Relaxed structures: F-43m ScNiSb(110) on Pm-3m BaSnO3(110)

1 cell of ScNiSb(110) on 1 of BaSnO3(110), with [1-10] along [001]; the film is strained by −3.9% and −3.9% in the plane and +2.6% along its normal. The learned potential PET-MAD placed the film on the substrate, for up to three pairs of terminations. DFT then relaxed up to 6 Å on each side of the interface, with the rest of the substrate held and the rest of the film rigid, and the same atoms of each slab alone.

The interface (7 Ba, 11 Ni, 21 O, 11 Sb, 11 Sc and 7 Sn atoms), relaxed in r2SCAN+rVV10:
68
Lattice="4.1233 0 0 0 5.8312 0 0 0 57.6" pbc="T T F"
O 2.063 4.471 6.987
Ba 0.001 5.684 7.995
O 0.001 2.621 8.139
Sn 2.063 2.974 8.236
O 2.062 1.304 9.434
O 2.058 4.23 9.807
O 4.123 0.017 11.066
Ba 4.121 2.889 11.117
Sn 2.061 5.826 11.07
O 2.062 1.458 12.539
O 2.062 4.373 12.539
Ba 0 0 13.997
O 0 2.916 13.997
Sn 2.062 2.916 13.997
O 2.062 1.458 15.454
O 2.062 4.373 15.454
O 0 0 16.912
Sn 2.062 0 16.912
Ba 0 2.916 16.912
O 2.062 1.458 18.37
O 2.062 4.373 18.37
Ba 0 0 19.828
O 0 2.916 19.828
Sn 2.062 2.916 19.828
O 2.062 1.458 21.286
O 2.062 4.373 21.286
O 4.122 0 22.73
Ba 4.122 2.938 22.747
Sn 2.06 5.825 22.728
O 2.061 1.476 24.192
O 2.06 4.412 24.299
Ba 4.122 0.122 25.451
Sn 2.059 2.929 25.868
O 4.12 3.367 25.976
O 2.058 4.221 27.596
Sc 4.119 3.987 28.198
Ni 2.057 2.379 28.507
Sb 4.118 1.005 28.717
Sc 2.056 0.856 30.769
Sb 2.056 3.75 30.753
Ni 4.118 5.21 30.756
Ni 2.056 2.3 32.948
Sc 4.117 3.754 32.938
Sb 4.117 0.809 32.961
Sc 2.055 0.84 35.144
Sb 2.056 3.723 35.145
Ni 4.118 5.212 35.145
Sb 4.117 0.808 37.344
Ni 2.056 2.297 37.344
Sc 4.117 3.755 37.344
Sc 2.055 0.84 39.544
Sb 2.056 3.723 39.544
Ni 4.118 5.212 39.544
Sb 4.117 0.808 41.744
Ni 2.056 2.297 41.744
Sc 4.117 3.755 41.744
Sc 2.055 0.84 43.943
Sb 2.056 3.723 43.944
Ni 4.118 5.212 43.944
Sb 4.117 0.808 46.125
Ni 2.057 2.294 46.118
Sc 4.119 3.755 46.12
Sc 2.058 0.83 48.332
Sb 2.055 3.73 48.3
Ni 4.118 5.204 48.288
Ni 2.058 2.194 50.341
Sc 4.117 3.709 50.465
Sb 4.118 0.754 50.673

The strained slab of F-43m ScNiSb(110) alone (11 Ni, 11 Sb and 11 Sc atoms), relaxed in r2SCAN+rVV10:
33
Lattice="4.1233 0 0 0 5.8312 0 0 0 35.84" pbc="T T F"
Sb 4.113 0.784 6.761
Sc 4.113 3.738 7
Ni 2.051 2.265 7.121
Sc 2.051 0.912 9.111
Sb 2.051 3.809 9.145
Ni 4.113 5.242 9.148
Sb 4.113 0.878 11.322
Ni 2.051 2.365 11.336
Sc 4.113 3.824 11.331
Sc 2.051 0.914 13.522
Sb 2.051 3.797 13.522
Ni 4.113 5.287 13.522
Sb 4.113 0.882 15.722
Ni 2.052 2.371 15.722
Sc 4.112 3.829 15.722
Sc 2.051 0.914 17.922
Sb 2.051 3.797 17.922
Ni 4.113 5.287 17.922
Sb 4.113 0.882 20.122
Ni 2.052 2.371 20.122
Sc 4.112 3.829 20.121
Sc 2.051 0.914 22.321
Sb 2.051 3.797 22.321
Ni 4.113 5.287 22.321
Sb 4.113 0.883 24.503
Ni 2.052 2.369 24.496
Sc 4.114 3.829 24.498
Sc 2.054 0.904 26.71
Sb 2.051 3.804 26.678
Ni 4.114 5.279 26.666
Ni 2.054 2.268 28.719
Sc 4.112 3.784 28.843
Sb 4.113 0.828 29.051
